Relaxed crystal structures

Ni5CuGe2 (I4/mmm), relaxed in r2SCAN:
{"group": "I4/mmm", "cell": {"a": 5.071, "c": 6.964}, "sites": [["Cu", "2a", 0, 0, 0], ["Ni", "2b", 0, 0, 0.5], ["Ge", "4c", 0, 0.5, 0], ["Ni", "8f", 0.25, 0.25, 0.25]]}

NiCuZn2 (P4/mmm), relaxed in r2SCAN:
{"group": "P4/mmm", "cell": {"a": 3.779, "c": 3.358}, "sites": [["Ni", "1a", 0, 0, 0], ["Cu", "1c", 0.5, 0.5, 0], ["Zn", "2e", 0, 0.5, 0.5]]}

NiCuGe2 (Pmma), relaxed in r2SCAN:
{"group": "Pmma", "cell": {"a": 4.904, "b": 3.682, "c": 6.401}, "sites": [["Ni", "2a", 0, 0, 0], ["Cu", "2d", 0, 0.5, 0.5], ["Ge", "2e", 0.25, 0, 0.3202], ["Ge", "2f", 0.25, 0.5, 0.848]]}

NiCuGaGe (Pmc21), relaxed in r2SCAN:
{"group": "Pmc2_1", "cell": {"a": 3.359, "b": 5.909, "c": 5.553}, "sites": [["Ni", "2a", 0, 0.9336, 0.005], ["Ga", "2a", 0, 0.3199, 0.1766], ["Cu", "2b", 0.5, 0.5692, 0.9886], ["Ge", "2b", 0.5, 0.159, 0.8121]]}

Ni2CuZn2Ga (P4/mmm), relaxed in r2SCAN:
{"group": "P4/mmm", "cell": {"a": 2.851, "c": 8.851}, "sites": [["Ga", "1c", 0.5, 0.5, 0], ["Ni", "2g", 0, 0, 0.1582], ["Zn", "2h", 0.5, 0.5, 0.3276], ["Cu", "1b", 0, 0, 0.5]]}

NiCuZn2 (Pmmn), relaxed in r2SCAN:
{"group": "Pmmn", "origin": 2, "cell": {"a": 5.295, "b": 4.185, "c": 4.328}, "sites": [["Ni", "2a", 0.25, 0.25, 0.3094], ["Cu", "2b", 0.25, 0.75, 0.6839], ["Zn", "4f", 0.0003, 0.25, 0.8065]]}
